Relaxed structures from a DFT study of an O vacancy near the interface of amorphous HfO2 on amorphous InGa3Zn2O8

They can include metastable forms and reference structures, such as a clean host or a free molecule. Learned potentials proposed many of the starting structures, and made any amorphous part.

A periodic cell (Ga60Hf80In20O319Zn40, charge +1, net moment 1 μB), relaxed in HSE06:
519
Lattice="11 11 0 -11 11 0 0 0 25.96" pbc="T T T"
O 8.191 12.387 0.017
Ga 0.833 4.836 0.14
Ga 0.859 15.879 0.188
O 5.761 8.795 0.35
O 0.632 1.331 0.397
Ga -9.27 9.283 0.487
O 0.689 12.329 0.467
Ga 1.728 9.403 0.554
O 0.605 18.842 0.554
O 4.484 5.697 0.706
O -6.762 10.952 0.654
O 4.142 11.024 0.665
O 4.361 16.742 0.763
O -0.935 16.78 0.844
O -0.731 5.849 0.899
O 0.297 8.206 0.933
O 3.245 8.35 0.871
O -7.624 8.431 0.911
Zn -6.292 12.849 0.984
Zn 4.726 12.872 1.006
In -1.275 2.477 1.12
In -1.233 13.33 1.192
O -3.309 9.893 1.258
O 7.793 9.858 1.338
O 1.785 5.497 1.628
Zn 7.193 7.883 1.624
O -3.88 5.846 1.651
Zn -4.022 7.945 1.744
Zn -3.747 11.768 1.666
Zn 7.308 11.783 1.686
In -1.251 9.662 1.814
In 9.826 9.905 1.834
O 1.583 16.418 1.836
O -3.792 16.834 1.766
Ga 4.662 9.604 1.851
O -10.016 10.295 1.901
O 1.121 10.367 2.025
Zn -5.305 15.555 2.044
Zn 5.622 15.636 2.005
Ga -6.577 9.72 2.08
Ga -9.633 12.274 2.136
O -4.864 13.56 2.134
Ga 0.465 6.745 2.244
Ga 1.451 12.274 2.209
O -7.893 13.001 2.176
O 6.07 13.687 2.185
Ga 0.176 17.965 2.196
O 3.199 12.919 2.329
O 0.536 3.027 2.388
O -2.115 7.69 2.377
In 3.275 17.698 2.439
O -1.58 18.856 2.402
O -2.165 3.758 2.543
Ga -2.196 5.642 2.545
In 3.442 6.718 2.471
O -1.658 11.693 2.464
O 9.313 11.897 2.5
O 0.441 13.813 2.644
O -2.229 14.549 2.568
Ga -2.121 16.382 2.59
Zn 2.576 3.821 2.679
O 5.229 7.912 2.836
O -5.852 8.042 2.83
O 5.877 10.981 2.893
O -5.249 10.992 2.977
O 1.549 18.851 3.092
O 1.694 7.756 3.154
O 4.197 4.845 3.35
O 3.513 9.931 3.393
Ga 0.83 15.425 3.379
O -0.48 5.793 3.533
O -7.72 10.146 3.462
O 4.335 15.993 3.493
O -0.436 16.708 3.499
Zn -3.585 13.73 3.627
Zn 7.438 13.943 3.569
Zn 3.365 14.279 3.632
Ga -9.562 9.648 3.734
Ga 1.676 9.556 3.691
Zn 4.156 11.695 3.72
Zn -6.982 11.981 3.687
Ga 0.113 4.077 3.878
O -0.778 9.499 3.96
O -9.851 11.765 4.045
O 1.21 11.641 4.149
O -0.702 20.724 4.083
O -2.915 6.011 4.332
O -2.793 17.05 4.279
Ga 6.798 10.587 4.424
In -0.897 11.543 4.45
O 1.851 4.26 4.542
In -2.024 7.891 4.522
Ga -4.273 10.609 4.463
In 10.066 11.838 4.529
In -1.912 18.957 4.494
O 7.114 8.826 4.65
Ga 5.456 7.809 4.66
Ga -5.644 7.875 4.678
O -3.979 8.836 4.723
O 2.088 15.366 4.707
O 3.403 18.069 4.837
O 3.459 6.83 4.885
O -2.949 11.93 4.901
O -0.788 2.981 5.043
O 8.011 11.915 4.968
Ga 3.434 4.993 5.144
O 3.7 12.941 5.143
O -4.38 14.536 5.124
O 6.55 14.527 5.13
O -7.32 12.94 5.266
Ga 3.691 16.311 5.297
Ga -3.756 16.174 5.532
Ga -3.876 5.167 5.591
O 1.657 9.256 5.56
O 1.591 20.378 5.606
O -5.294 6.362 5.702
O 5.906 6.393 5.7
O 5.811 11.186 5.886
O -5.117 11.255 5.96
In -9.103 12.238 6.012
In 1.908 12.165 6.032
Ga 2.776 7.955 6.128
Zn -5.941 13.885 6.176
Zn 5.027 13.866 6.221
Ga 2.748 19.142 6.176
O 4.584 8.627 6.323
O -6.421 8.717 6.369
O -1.278 7.867 6.454
O -0.203 11.265 6.524
O -1.252 18.892 6.452
O -0.185 0.381 6.593
Ga -0.498 14.436 6.646
Zn 0.05 9.246 6.674
Ga 7.381 12.03 6.745
Ga -3.533 12.125 6.73
Zn -0.04 20.375 6.672
Ga -0.549 3.401 6.809
O 4.056 4.497 6.826
O 4.094 15.505 6.906
Ga 4.755 10.301 7.084
Ga -6.238 10.413 7.119
O 1.082 2.683 7.291
O -0.499 5.142 7.314
O -3.125 5.201 7.293
O 1.055 13.595 7.265
O -0.44 16.128 7.325
O -3.035 16.19 7.255
Zn 5.68 7.188 7.394
Zn -5.339 7.268 7.412
O -7.96 11.011 7.39
O 3.061 10.992 7.37
O -1.892 13.331 7.455
O -1.909 2.358 7.598
Ga -1.892 6.595 7.627
O -4.669 13.317 7.569
O 6.3 13.265 7.574
Ga -1.854 17.603 7.614
O 2.036 7.4 7.708
O 2.093 18.415 7.718
O -2.698 10.77 7.757
O 8.311 10.751 7.766
Ga -1.095 11.662 8.144
O 7.412 7.633 8.223
O -3.599 7.664 8.198
Ga 9.88 11.69 8.203
Zn 0.91 5.875 8.291
Zn 0.956 16.898 8.276
O 0.44 9.769 8.635
O -5.209 10.41 8.617
O 5.809 10.395 8.555
In -3.272 14.603 8.642
In -3.325 3.588 8.681
O 0.429 20.785 8.657
Ga 4.228 4.653 8.755
Ga -3.539 9.425 8.839
Ga 7.456 9.399 8.84
Ga 4.215 15.661 8.839
O 4.551 6.628 8.873
O -6.429 6.658 8.903
Ga -8.793 10.338 8.899
Ga 2.218 10.319 8.888
Zn 1.782 2.661 9.011
Zn 1.764 13.653 8.995
O -0.803 6.891 9.217
Zn -5.505 12.549 9.188
Zn 5.468 12.492 9.192
O -7.219 13.872 9.158
O 3.765 13.856 9.159
O -0.782 17.895 9.209
Ga 2.855 7.365 9.439
O 3.482 9.154 9.543
O -4.961 15.62 9.544
Ga 2.875 18.395 9.467
O 2.365 5.454 9.602
O -7.532 9.185 9.589
O 6.018 15.618 9.616
O 2.399 16.464 9.612
O 1.952 11.764 9.943
Ga -0.262 8.68 9.998
O -9.046 11.781 9.962
O -1.088 11.995 9.978
O 9.894 11.987 10.037
Ga -0.266 19.686 10.004
O -2.037 9.323 10.105
O 8.951 9.316 10.11
O 7.166 13.044 10.096
O -3.789 13.06 10.066
In -4.676 6.644 10.204
In 6.335 6.626 10.175
O -2.135 4.155 10.448
O -2.121 15.157 10.422
O -4.559 8.834 10.468
O 6.42 8.83 10.464
O 1.357 7.832 10.601
O 1.35 18.824 10.606
O 1.116 3.147 10.748
Ga -1.444 5.861 10.682
Ga -6.113 9.898 10.665
Ga 4.85 9.852 10.685
O 1.136 14.139 10.743
Ga -1.434 16.862 10.664
O -6.147 11.718 10.782
O 4.804 11.668 10.768
Ga -2.667 11.945 10.994
Ga 8.305 11.942 11.024
Zn -10.515 11.446 11.123
Zn 0.473 11.439 11.096
O -2.849 6.861 11.161
In -7.681 12.991 11.195
In 3.299 12.984 11.197
O -2.844 17.852 11.152
Ga 1.843 4.793 11.404
Ga 1.85 15.791 11.412
Zn -3.749 14.483 11.532
Zn 7.236 14.486 11.557
O 3.532 4.008 11.708
O -0.02 5.331 11.695
Ga -3.033 8.815 11.661
Ga 7.952 8.81 11.655
O 3.546 15.008 11.693
O -0.03 16.304 11.697
O 0.099 9.598 11.844
O -5.914 6.67 11.879
O 5.102 6.652 11.852
O 0.09 20.594 11.851
In -0.719 3.154 12.036
In -0.712 14.15 12.041
O -3.275 10.695 12.19
O 7.703 10.685 12.212
O 4.485 9.33 12.382
O -6.447 9.383 12.38
Ga 4.732 5.046 12.528
Ga 1.147 8.035 12.491
O -2.618 13.111 12.483
O 8.356 13.108 12.508
Ga 4.733 16.049 12.532
Ga 1.135 19.029 12.491
O -0.013 1.299 12.802
O 2.119 6.322 12.833
O 0 12.282 12.789
O 2.108 17.311 12.823
O -8.191 11.939 12.904
O 2.827 11.956 12.936
O -4.756 15.111 12.969
O 6.241 15.127 12.988
Zn 5.69 8.037 13.175
Zn -5.29 8.061 13.186
O 1.276 3.72 13.331
O 7.59 8.237 13.332
O 1.277 14.704 13.321
O -0.394 7.409 13.411
O -3.386 8.257 13.351
O -0.404 18.385 13.405
Zn -0.59 10.424 13.46
Zn 10.396 10.435 13.459
Zn -7.536 10.224 13.604
Zn 3.461 10.223 13.629
O -1.293 4.212 13.815
Hf 0.26 5.521 13.874
O -1.281 15.18 13.855
Hf 0.257 16.503 13.875
O 2.115 19.614 14.048
Hf 1.57 1.932 14.092
O 2.105 8.616 14.068
Hf -3.569 11.793 14.078
Hf 7.428 11.812 14.095
Hf 1.548 12.925 14.105
O 4.331 5.24 14.382
O 4.303 16.233 14.377
Zn -2.065 7.487 14.521
Zn -2.081 18.454 14.471
Hf 3.182 6.914 14.71
O -2.047 10.691 14.718
O 8.949 10.699 14.735
O -5.257 13.017 14.711
O 5.731 13.034 14.714
Hf 3.189 17.919 14.699
O -6.072 7.929 14.964
O 4.921 7.941 14.959
O -10.424 10.835 15.036
Hf -5.221 15.006 15.027
Hf 5.754 15.024 15.048
O 0.556 10.833 15.074
O -4.845 10.609 15.27
O 6.123 10.625 15.26
O -2.539 13.127 15.347
O 8.477 13.148 15.346
O 1.666 5.674 15.377
O 1.68 16.648 15.354
O -7.665 10.563 15.509
O 3.324 10.568 15.531
O -7.959 13.414 15.486
O 2.993 13.42 15.516
O -3.671 5.073 15.619
O -0.911 5.954 15.625
O -3.633 16.027 15.628
O -0.896 16.925 15.637
O 0.405 2.229 15.739
O 0.35 13.247 15.74
Hf -1.86 4.106 15.816
Hf -1.815 15.055 15.862
O -3.026 7.908 16.147
Hf -9.404 9.477 16.128
Hf 1.587 9.454 16.147
Hf -1.061 11.855 16.113
Hf 9.966 11.881 16.102
Hf -6.375 11.971 16.111
Hf 4.592 12.005 16.106
O -3.052 18.932 16.076
Hf -4.827 8.842 16.425
Hf 6.149 8.87 16.407
O 2.715 7.677 16.601
O 2.695 18.657 16.593
O 0.021 19.118 16.639
O 0.003 8.123 16.724
O 5.408 14.922 17.033
O -5.556 14.963 17.035
Hf 0.72 17.221 17.045
Hf 1.845 2.998 17.132
O -0.05 4.107 17.072
Hf 0.673 6.198 17.09
O -0.035 15.114 17.12
Hf 1.807 13.987 17.166
O 5.487 7.165 17.533
O -0.93 10.403 17.524
O 10.175 10.388 17.454
O -5.516 7.174 17.554
O -5.017 12.202 17.611
O 5.912 12.182 17.621
Hf -1.852 19.556 17.6
O -2.564 4.24 17.73
Hf -4.162 5.592 17.819
Hf -1.867 8.485 17.756
O 7.513 9.743 17.841
O -2.536 15.326 17.806
Hf -4.193 16.595 17.773
O -1.474 1.781 17.908
O -6.056 9.708 17.912
O -3.523 9.66 17.915
O -8.795 10.068 17.878
O 2.161 10.092 17.885
O -7.458 12.886 17.868
O -1.473 12.891 17.883
O 3.472 12.877 17.904
O 2.172 4.832 18.005
O 4.961 9.662 17.95
O 2.187 15.83 18.009
Hf -7.32 8.087 18.429
Hf 3.675 8.053 18.44
O 1.107 1.773 18.516
O 1.023 12.748 18.56
O -2.762 17.921 18.587
O -2.769 6.815 18.678
Hf -5.693 13.818 18.801
Hf 5.256 13.815 18.808
Hf -0.947 3.597 18.908
O -0.257 5.735 18.921
O -0.226 16.787 18.867
O 1.645 7.493 18.99
Hf -0.95 14.697 18.965
O 1.65 18.534 18.992
Hf -4.585 10.914 19.208
Hf 6.376 10.9 19.212
Hf -0.928 11.477 19.245
Hf 10.04 11.332 19.27
Hf -8.302 11.504 19.283
Hf 2.645 11.486 19.321
O 6.067 15.73 19.438
O -4.893 15.753 19.436
O -0.871 19.534 19.452
O -0.89 8.378 19.559
O 3.825 6.408 19.651
O 3.817 17.445 19.668
O -4.053 13.115 19.812
O 6.882 13.066 19.817
Hf 1.754 5.597 19.917
Hf 1.769 16.639 19.906
O -6.343 11.925 19.972
O 4.599 11.903 19.994
O -7.742 9.407 20.104
O 3.241 9.405 20.084
O -10.191 10.797 20.14
O -2.626 10.804 20.106
O 8.312 10.771 20.137
O 0.746 10.76 20.16
Hf -1.537 17.666 20.209
O 0.733 3.858 20.309
O -2.14 4.463 20.296
O 0.742 14.898 20.315
O -1.084 2.003 20.431
Hf -1.563 6.458 20.448
O -6.784 14.411 20.438
O 4.174 14.419 20.441
Hf 0.924 8.749 20.509
O -1.166 13.132 20.49
O -2.026 15.672 20.511
Hf 0.99 19.797 20.528
O -4.862 9.721 20.901
O 6.131 9.67 20.905
O -8.592 12.577 21.119
Hf 4.712 5.286 21.157
O 2.326 12.583 21.153
Hf 4.696 16.31 21.183
O 0.335 17.805 21.244
O 0.383 6.749 21.28
O -2.954 7.652 21.332
Hf -3.391 14.277 21.305
Hf 7.534 14.257 21.295
Hf 0.592 2.228 21.502
O -2.82 18.601 21.457
Hf 0.548 13.316 21.572
O 2.649 5.564 21.733
O 2.611 16.596 21.734
Hf -2.902 9.608 21.781
Hf 8.097 9.604 21.823
Hf -6.625 9.037 21.87
Hf 4.33 9.06 21.852
O -0.725 9.42 21.936
O -0.742 20.549 21.851
O -4.418 4.902 21.997
O -5.743 7.163 22.016
O 5.21 7.159 21.982
Hf -6.768 12.993 22.014
Hf 4.181 12.991 22.005
O -4.34 15.948 21.989
O 2.251 8.413 22.117
O 2.254 19.435 22.152
O -1.919 5.688 22.513
O -6.727 10.957 22.532
O 4.247 10.951 22.53
O 6.182 13.131 22.54
O -4.748 13.179 22.524
O -2.329 2.733 22.889
O -6.737 14.978 22.915
O 4.178 14.954 22.895
Hf -3.811 6.679 22.954
O -2.32 13.886 22.981
Hf -3.976 17.732 22.953
O 0.48 3.421 23.099
Hf 1.609 6.746 23.056
Hf 1.575 17.747 23.076
O 0.434 0.917 23.215
O 0.497 14.454 23.18
O 0.384 11.943 23.259
O -3.906 8.734 23.42
O -2.349 10.733 23.442
O 6.998 8.721 23.455
O 8.652 10.624 23.532
Hf -0.343 10.129 23.731
O -2.111 17.096 23.732
Hf -0.303 21.119 23.73
Hf -1.334 4.273 23.789
O 0.179 19.139 23.834
O 0.38 8.196 24.011
O -6.785 8.906 24.01
O 4.184 8.884 23.994
O -7.844 12.687 24.013
O 3.183 12.68 24.038
Hf -1.306 15.27 24.047
O 3.076 6.329 24.405
Hf 7.059 13.161 24.439
O 3.068 17.34 24.379
O 0.268 5.764 24.463
O -5.264 5.941 24.506
O 5.834 6.07 24.543
Hf -3.929 13.229 24.472
O 0.332 16.737 24.532
Hf -7.092 10.836 24.559
Hf 3.964 10.83 24.581
Hf 1.256 2.142 24.664
O -2.618 6.751 24.747
O -4.938 11.328 24.715
Hf 1.303 13.111 24.719
Hf 4.107 4.473 24.812
O 6.12 11.239 24.769
Hf 4.1 15.463 24.774
O -9.128 10.262 24.91
O -2.988 3.948 24.955
O 1.873 10.334 24.951
Hf -3.53 9.915 25.094
Hf 7.552 9.754 25.192
O -2.991 14.945 25.182
Hf -0.986 18.324 25.298
O 2.305 3.801 25.445
Hf -0.84 7.337 25.363
Hf -6.441 7.439 25.367
Hf 4.514 7.467 25.391
O -1.442 9.4 25.422
O -5.621 13.996 25.417
O 5.395 13.99 25.402
O -0.347 3.47 25.503
O 2.303 14.809 25.491
O -1.235 20.536 25.534
O -0.318 14.43 25.62
O -2.967 18.612 25.674
Zn -3.764 5.483 25.76
Zn -3.638 16.639 25.804
O -4.805 8.405 25.929
O -2.789 12.294 25.901
